Relaxed structures: amorphous Al75Si25 oxynitride with 16% N

A learned potential made each cell by melting and quenching, and DFT then relaxed it at 0 K.

A cell of the glass, with its volume free (Al29N9O50Si10), relaxed in r2SCAN+rVV10:
98
Lattice="10.251 0 0 0 10.251 0 0 0 10.251" pbc="T T T"
Si 9.255 0.362 0.028
Al 3.463 2 0.356
O 9.358 7.465 0.445
O 2.83 3.655 0.691
O 7.339 3.815 0.848
O 10.177 3.69 0.863
O 4.314 8.289 0.971
Al 3.64 5.2 1.143
Si 5.675 7.319 1.142
O 6.202 0.607 1.357
O 3.547 0.729 1.446
N 5.496 5.593 1.441
O 9.761 0.738 1.48
O 1.279 8.092 1.497
Al 4.746 9.845 2.023
Al 2.919 7.953 2.107
Al 9.883 7.418 2.208
O 6.256 8.346 2.309
Al 6.592 4.255 2.409
Al 0.028 3.879 2.657
N 3.242 6.24 2.672
O 0.311 5.906 2.847
Al 6.454 1.403 2.877
O 8.234 6.788 2.974
O 9.244 8.968 2.959
O 5.652 2.928 3.101
Al 9.881 0.441 3.2
O 3.53 9.127 3.258
O 1.743 3.958 3.374
N 8.435 4.119 3.408
Al 7.649 8.432 3.363
N 0.088 2.196 3.72
Al 1.836 5.666 3.674
O 5.45 0.297 3.846
O 7.949 1.062 3.798
O 6.32 5.414 3.883
Al 4.594 5.868 3.889
Si 7.963 5.589 4.05
Al 8.76 2.611 4.434
O 0.799 10.073 4.424
Al 1.682 2.579 4.508
O 3.272 1.681 4.686
O 4.049 4.419 4.746
Al 3.778 10.161 4.697
Al 4.725 2.809 5.022
O 7.055 8.704 5.01
O 4.809 7.142 5.114
O 2.217 6.178 5.296
Al 6.573 0.181 5.38
O 6.359 2.233 5.514
O 8.029 6.226 5.531
Al 6.452 7.227 5.799
O 2.705 9.001 5.779
Si 1.121 9.532 5.867
O 1.532 3.541 6.088
O 8.773 3.068 6.211
Al 3.344 7.337 6.16
O 0.244 8.227 6.25
Al 3.048 4.58 6.262
O 4.914 10.234 6.251
O 7.793 0.582 6.619
Si 7.497 2.148 6.755
O 4.2 3.225 6.856
O 1.139 0.496 6.988
O 9.917 5.609 7.069
O 6.37 6.2 7.212
Al 0.263 3.922 7.286
N 3.438 5.966 7.438
Al 8.103 5.841 7.5
Si 10.185 7.247 7.507
O 4.644 8.095 7.602
Si 4.608 9.706 7.822
O 6.791 2.702 8.06
N 8.631 7.542 8.096
Al 5.148 3.265 8.313
Al 5.031 6.455 8.331
O 3.132 10.04 8.445
Si 1.633 0.459 8.565
O 1.583 4.589 8.633
N 1.206 7.304 8.627
O 10.033 3.001 8.706
Si 2.325 6.049 8.708
O 5.793 10.161 8.763
O 8.074 4.861 9.003
O 5.275 4.825 9.085
O 2.067 1.851 9.389
N 0.383 9.97 9.45
Si 8.092 7.916 9.636
O 4.971 2.216 9.731
Al 6.426 1.066 9.887
O 8.206 1.617 9.885
Al 1.216 3.387 9.895
Al 8.731 3.401 9.933
N 6.582 7.135 9.944
Al 6.663 5.177 10.126
O 3.176 6.248 10.064
Al 0.689 8.263 10.085
O 8.048 9.488 10.087

A cell of the glass, with its volume free (Al29N9O50Si10), relaxed in r2SCAN+rVV10:
98
Lattice="10.3988 0 0 0 10.3988 0 0 0 10.3988" pbc="T T T"
O 2.017 9.102 0.285
O 6.731 6.348 0.363
Al 0.448 8.203 0.363
N 8.911 1.7 0.507
Al 4.276 1.217 0.652
Si 7.232 2.109 0.765
O 3.053 2.703 0.799
N 0.896 6.442 0.895
O 6.03 1.092 1.126
Al 9.107 3.674 1.247
O 5.551 8.51 1.343
O 1.123 1.2 1.472
O 3.872 6.343 1.493
Al 9.858 0.633 1.632
O 0.491 3.766 1.749
N 10.395 9.27 1.842
Si 1.791 2.669 1.889
Si 2.349 6.552 1.865
O 8.819 5.32 1.957
Al 7.474 6.508 2.038
Al 1.925 9.863 2.017
O 3.506 0.411 2.11
O 7.62 2.971 2.176
N 7.883 8.289 2.449
Al 0.085 5.667 2.483
Al 4.852 7.357 2.622
O 2.362 8.1 2.607
Al 6.458 9.486 2.566
Si 9.421 8.482 3.02
O 1.835 5.531 3.118
O 6.154 6.159 3.161
O 9.518 1.142 3.293
N 2.364 2.767 3.453
O 6.909 0.518 3.556
O 10.006 7.024 3.585
Al 3.167 1.149 3.724
Al 8.067 2.098 3.693
O 5.204 8.872 3.71
O 1.787 10.337 3.894
O 3.952 6.79 4.107
Al 2.569 4.329 4.347
Al 2.692 7.964 4.34
O 8.868 3.526 4.546
O 9.686 9.218 4.533
Al 0.183 0.408 4.565
O 4.563 1.326 4.668
Al 5.379 5.888 4.786
Si 6.049 0.84 4.997
O 7.051 2.132 5.201
O 4.103 4.594 5.27
O 1.461 7.381 5.38
Al 10.164 7.753 5.501
Al 5.084 8.788 5.491
Al 10.245 3.245 5.62
O 1.238 4.378 5.627
O 0.194 1.589 5.786
O 3.315 8.862 5.751
O 6.484 4.981 5.906
Al 7.527 3.604 5.992
O 5.747 7.256 5.993
N 6.058 10.099 6.184
O 9.262 6.522 6.325
Si 2.196 8.194 6.905
O 0.554 8.859 6.902
O 9.064 3.879 6.979
Al 4.817 4.289 6.951
Al 1.902 5.102 7.127
O 6.056 3.019 7.329
O 8.586 9.525 7.341
Si 9.274 5.455 7.519
N 2.67 6.684 7.486
Al 6.447 6.693 7.497
O 3.157 3.873 7.613
Al 6.936 9.834 7.73
O 2.608 9.267 8.116
Si 9.977 9.571 8.117
O 0.379 5.384 8.177
O 7.892 5.786 8.33
N 5.303 5.516 8.409
O 6.471 8.238 8.548
O 10.318 0.66 8.645
O 6.746 0.848 8.747
Si 6.004 2.264 8.778
Al 3.649 6.171 8.913
O 4.453 2.249 9.319
O 10.012 8.464 9.307
O 1.2 3.011 9.371
Al 2.968 3.266 9.367
Al 10.05 2.178 9.459
Al 6.711 5.019 9.556
Si 3.222 9.143 9.57
O 4.069 7.719 9.679
O 2.624 5.014 9.81
Al 0.791 4.839 9.916
N 6.781 3.25 9.976
O 9.508 4.079 9.968
O 4.231 10.262 9.963
Al 5.807 7.82 10.162

A cell of the glass, with its volume free (Al29N9O48Si9), relaxed in r2SCAN+rVV10:
95
Lattice="10.331 0 0 0 10.331 0 0 0 10.331" pbc="T T T"
Al 1.721 7.387 0.03
O 3.378 6.667 0.129
Al 6.317 1.946 0.174
O 0.145 3.327 0.227
N 2.155 0.889 0.307
O 9.801 9.89 0.351
Al 3.918 10.093 0.536
O 0.669 6.023 0.564
Al 1.791 2.646 0.759
Al 8.789 3.659 0.778
O 7.13 8.836 0.946
O 5.344 0.743 0.976
O 7.515 2.525 1.312
Al 4.788 6.877 1.291
O 1.827 8.573 1.307
Al 1.007 10.152 1.325
O 8.609 5.233 1.421
N 4.511 8.729 1.743
Al 8.795 9.273 1.721
Si 9.816 6.193 1.753
O 9.391 7.685 1.921
Al 6.032 9.821 2.212
O 2.638 2.774 2.278
O 7.831 0.194 2.506
O 4.544 5.848 2.635
O 9.555 2.955 2.709
Al 2.979 8.832 2.693
Al 8.194 1.876 2.795
O 2.397 0.261 2.879
O 0.026 9.93 2.853
O 0.215 5.675 3.145
Si 2.599 1.769 3.54
Al 10.317 3.991 3.913
N 5.751 10.175 4.005
N 2.128 8.22 4.139
Al 4.706 5.302 4.233
Si 0.675 9.304 4.266
O 7.437 2.039 4.414
O 1.392 2.677 4.386
Al 0.998 6.699 4.596
O 10.018 7.98 4.592
O 3.614 1.542 4.758
Si 7.044 0.417 4.893
O 6.341 4.913 4.925
O 3.628 4.154 4.986
O 1.119 4.956 5.117
O 9.173 3.981 5.338
O 8.433 10.019 5.254
Al 4.63 0.267 5.411
Al 7.402 3.581 5.41
O 4.538 6.657 5.397
O 0.65 0.008 5.5
Si 2.196 3.738 5.469
O 7.148 7.621 5.6
Al 8.669 8.306 5.7
Al 3.254 7.86 5.753
Al 6.183 6.339 6.108
O 1.747 7.063 6.272
O 6.3 0.596 6.4
N 3.965 9.358 6.496
O 1.632 3.343 6.917
Al 10.225 3.842 6.862
Al 10.178 0.624 6.961
O 6.933 3.246 7.008
O 9.462 7.413 7.023
O 9.492 2.259 7.391
O 6.905 5.841 7.713
Al 0.751 6.777 7.654
O 8.858 9.96 7.815
O 4.154 7.288 7.908
Al 7.067 10.32 7.922
Si 4.474 8.913 8.044
N 10.052 5.173 8.132
Al 8.561 6.31 8.107
O 1.032 0.33 8.191
Al 7.967 2.718 8.235
O 3.442 1.733 8.354
O 4.447 4.842 8.403
O 2.047 5.93 8.66
N 6.107 8.967 8.651
Si 2.442 0.563 8.924
Si 3.651 6.16 8.906
Al 3.868 3.256 9.021
O 0.741 8.004 9.014
O 7.207 1.342 9.073
Al 9.655 9.033 9.127
Al 6.241 4.898 9.238
N 3.428 9.525 9.218
O 8.383 7.656 9.361
O 7.885 3.975 9.495
Al 0.905 4.707 9.57
O 5.394 3.303 9.924
O 2.461 3.787 9.932
Si 6.796 7.943 9.889
N 5.989 6.492 10.245
